Relaxed structures: Cmce Ga(001) on Fm-3m Au(111)

3 cells of Ga(001) on 7 of Au(111), with [310] along [2-31]; the film is strained by +1.7% and −0.5% in the plane and +0.3% along its normal. The learned potential PET-MAD placed the film on the substrate, for up to three pairs of terminations. DFT then relaxed up to 6 Å on each side of the interface, with the rest of the substrate held and the rest of the film rigid, and the same atoms of each slab alone.

The interface (Au35Ga36), relaxed in r2SCAN+rVV10:
71
Lattice="-1.4537 7.5535 0 -5.8147 -5.0357 0 0 0 38.4" pbc="T T F"
Au -5.813 -3.36 7.623
Au -4.359 -0.842 7.623
Au -1.452 -0.842 7.623
Au -5.813 1.676 7.623
Au -2.906 1.676 7.623
Au -4.359 4.194 7.623
Au -1.452 4.194 7.623
Au -4.361 -2.522 10.051
Au -5.814 -0.004 10.051
Au -2.907 -0.004 10.051
Au -4.361 2.514 10.051
Au -1.454 2.514 10.051
Au -2.907 5.032 10.051
Au -1.453 7.55 10.051
Au -5.815 -1.679 12.422
Au -2.907 -1.679 12.422
Au -4.361 0.839 12.422
Au -1.454 0.839 12.422
Au -5.815 3.357 12.422
Au -2.907 3.357 12.422
Au -1.454 5.875 12.422
Au -4.384 4.2 14.728
Au -1.415 4.161 14.742
Au -4.351 -0.805 14.757
Au -1.427 -0.802 14.801
Au -5.847 1.697 14.78
Au -2.891 1.686 14.814
Au -5.848 -3.376 14.922
Au -2.888 4.977 17
Au -4.307 -2.419 17.107
Au -4.399 2.544 17.096
Au -5.853 0.025 17.151
Au -2.858 -0.02 17.186
Au -1.49 2.546 17.391
Au -5.764 -4.955 17.616
Ga -3.346 1.411 19.233
Ga -1.95 5.587 19.275
Ga -5.141 -3.011 19.39
Ga -2.933 -1.331 19.533
Ga -5.675 2.101 19.801
Ga -1.445 3.062 20.025
Ga -2.096 0.795 21.426
Ga -4.935 4.25 21.408
Ga -6.371 0.08 21.474
Ga -4.128 -0.785 22.083
Ga -7.078 2.634 22.152
Ga -2.741 3.444 22.244
Ga -4.91 -2.82 23.677
Ga -3.474 1.321 23.684
Ga -2.006 5.562 23.693
Ga -2.802 -1.227 24.425
Ga -5.709 2.131 24.425
Ga -1.348 2.97 24.425
Ga -6.44 0.034 25.944
Ga -2.079 0.873 25.944
Ga -4.987 4.23 25.944
Ga -4.183 -0.74 26.627
Ga -7.091 2.617 26.627
Ga -2.73 3.456 26.627
Ga -4.753 -2.825 28.291
Ga -3.299 1.371 28.291
Ga -1.846 5.568 28.291
Ga -2.682 -1.167 28.804
Ga -5.589 2.191 28.804
Ga -1.228 3.03 28.804
Ga -4.504 -1.247 30.813
Ga -2.491 0.526 30.813
Ga -3.05 2.949 30.813
Ga -5.398 3.883 30.813
Ga -1.037 4.722 30.813
Ga -1.596 7.146 30.813

The strained slab of Cmce Ga(001) alone (Ga36), relaxed in r2SCAN+rVV10:
36
Lattice="-1.4537 7.5535 0 -5.8147 -5.0357 0 0 0 25.6" pbc="T T F"
Ga -4.904 -2.274 7.168
Ga -2.96 -0.698 7.192
Ga -3.45 1.924 7.174
Ga -5.866 2.663 7.187
Ga -1.506 3.501 7.19
Ga -1.996 6.121 7.175
Ga -6.387 -0.097 9.191
Ga -2.025 0.744 9.189
Ga -4.931 4.104 9.187
Ga -4.097 -0.858 9.703
Ga -7.002 2.501 9.7
Ga -2.643 3.339 9.703
Ga -4.962 -2.837 11.338
Ga -3.508 1.36 11.339
Ga -2.054 5.557 11.338
Ga -2.845 -1.24 12.044
Ga -5.752 2.118 12.044
Ga -1.391 2.957 12.044
Ga -6.483 0.021 13.564
Ga -2.122 0.86 13.564
Ga -5.029 4.217 13.564
Ga -4.226 -0.753 14.247
Ga -7.133 2.604 14.247
Ga -2.772 3.443 14.247
Ga -4.796 -2.838 15.911
Ga -3.342 1.358 15.911
Ga -1.888 5.555 15.911
Ga -2.725 -1.18 16.424
Ga -5.632 2.178 16.424
Ga -1.271 3.017 16.424
Ga -4.546 -1.26 18.432
Ga -2.534 0.513 18.432
Ga -3.093 2.936 18.432
Ga -5.441 3.87 18.432
Ga -1.08 4.709 18.432
Ga -1.639 7.133 18.432
